Relaxed structures from a DFT study of the aqueous equilibrium [In(H2O)6]³⁺ + SO3²⁻ ⇌ [In(SO3)(H2O)5]⁺ + H2O; ligand, in any protonation state: sulfite

They can include metastable forms and fragments. Learned potentials proposed many of the starting structures.

A dissolved species (10 H, 1 In, 8 O and 1 S atoms, charge +1, singlet), relaxed in B3LYP-D4 in a continuum of water:
20
pbc="F F F"
In -0.104 -0.141 -0.169
O -0.498 -2.296 0.354
S -1.971 -2.114 0.862
O -2.259 -0.771 0.111
O -1.853 -1.753 2.329
O -0.121 -0.368 -2.377
O -1.32 1.748 -0.613
O 0.01 0.165 2.051
O 1.382 1.593 -0.261
O 1.934 -1.19 -0.357
H 0.74 -0.589 -2.772
H -0.453 0.407 -2.864
H -2.205 1.719 -0.21
H -0.908 2.574 -0.307
H -0.68 -0.472 2.401
H -0.25 1.054 2.349
H 1.902 1.612 -1.083
H 2.035 1.587 0.46
H 1.919 -2.052 0.093
H 2.701 -0.713 0.002

A dissolved species (8 H, 1 In, 7 O and 1 S atoms, charge +1, singlet), relaxed in B3LYP-D4 in a continuum of water:
17
pbc="F F F"
In -0.031 -0.054 0.236
O -0.467 -2.213 0.226
S 1.022 -2.69 0.444
O 1.561 -1.329 1.042
O 1.629 -2.804 -0.929
O -0.964 0.335 2.214
O 0.989 -0.287 -1.762
O -1.906 0.671 -0.656
O 0.88 1.942 0.348
H 0.396 -0.215 -2.53
H -0.351 0.262 2.967
H 0.331 2.632 0.762
H -2.364 0.015 -1.213
H 1.314 -1.23 -1.74
H -1.408 1.196 2.311
H 1.172 2.302 -0.509
H -1.801 1.466 -1.21

A dissolved species (10 H, 1 In, 8 O and 1 S atoms, charge +1, singlet), relaxed in B3LYP-D4 in a continuum of water:
20
pbc="F F F"
In -0.293 -0.578 0.4
O 0.678 0.553 -1.214
S 0.47 1.968 -1.748
O 0.92 2.899 -0.396
O -0.98 2.267 -1.777
O -0.654 -2.075 -1.257
O -1.19 -1.693 1.862
O -2.194 0.469 -0.167
O 0.111 1.239 1.676
O 1.805 -1.338 0.759
H 1.891 3.01 -0.388
H -1.977 1.185 -0.818
H -0.609 -3.005 -0.974
H -0.048 -1.997 -2.014
H -0.59 -2.393 2.162
H -2.845 -0.11 -0.599
H 0.485 1.976 1.137
H 0.738 1.082 2.402
H 2.42 -1.162 0.025
H 1.861 -2.295 0.929

A dissolved species (10 H, 1 In, 8 O and 1 S atoms, charge +1, singlet), relaxed in B3LYP-D4 in a continuum of water:
20
pbc="F F F"
In 0.08 0.091 0.243
O 1.389 -1.549 1.092
S 2.762 -0.821 0.889
O 2.185 0.637 0.818
O 3.205 -1.154 -0.521
O 0.121 2.375 0.155
O 0.985 -0.297 -1.774
O -1.774 0.736 -0.929
O -1.221 -1.806 0.194
O -0.938 0.458 2.18
H -1.765 -1.935 -0.601
H 1.879 -0.691 -1.545
H 1.024 2.726 0.075
H -1.816 0.352 -1.823
H -1.307 1.352 2.287
H -1.664 -0.161 2.379
H 0.513 -0.961 -2.304
H -2.612 0.489 -0.501
H -0.659 -2.597 0.266
H -0.387 2.757 -0.581

A dissolved species with 12 outer waters (34 H, 1 In, 20 O and 1 S atoms, charge +1, singlet), relaxed in B3LYP-D4 in a continuum of water:
56
pbc="F F F"
In -0.268 0.815 -0.222
O 1.175 -0.315 1.144
S 2.36 0.706 1.289
O 1.574 1.979 0.842
O 3.3 0.409 0.139
O -0.6 2.991 -0.769
O 1.292 0.423 -1.772
O -1.613 0.763 -1.988
O -1.231 -1.225 0.006
O -1.617 1.466 1.387
H -2.219 -1.172 0.011
H 2.162 0.409 -1.3
H -0.337 3.575 -0.039
H -1.653 -0.127 -2.438
H -1.158 2.139 1.962
H -1.986 0.759 1.981
H 1.191 -0.494 -2.157
H -2.55 0.986 -1.723
H -1.001 -1.616 0.882
H -0.048 3.285 -1.555
O 0.995 -2.12 -2.559
H 1.618 -2.482 -3.207
H 1.263 -2.492 -1.675
O 2.966 3.65 -0.872
H 3.767 3.17 -1.133
H 2.506 3.046 -0.241
O 0.649 -4.418 1.859
H 1.145 -3.942 1.147
H 1.33 -4.767 2.455
O 1.003 3.729 -2.739
H 0.863 4.641 -3.037
H 1.807 3.76 -2.158
O 4.405 -2.09 -0.243
H 4.112 -1.168 -0.051
H 4.992 -2.328 0.49
O 1.753 -2.795 -0.055
H 2.737 -2.729 -0.108
H 1.499 -1.941 0.365
O -3.91 -0.952 0.467
H -3.686 -0.841 1.421
H -4.528 -1.697 0.417
O -2.689 -0.513 2.869
H -2.988 -0.35 3.776
H -1.939 -1.154 2.925
O -4.114 1.241 -1.161
H -4.157 0.501 -0.509
H -4.162 2.05 -0.629
O -0.45 -2.002 2.571
H 0.29 -1.399 2.341
H -0.096 -2.917 2.447
O -0.077 3.281 2.604
H 0.157 3.139 3.534
H 0.668 2.898 2.083
O -1.602 -1.606 -3.244
H -2.204 -2.239 -2.825
H -0.695 -1.917 -3.008
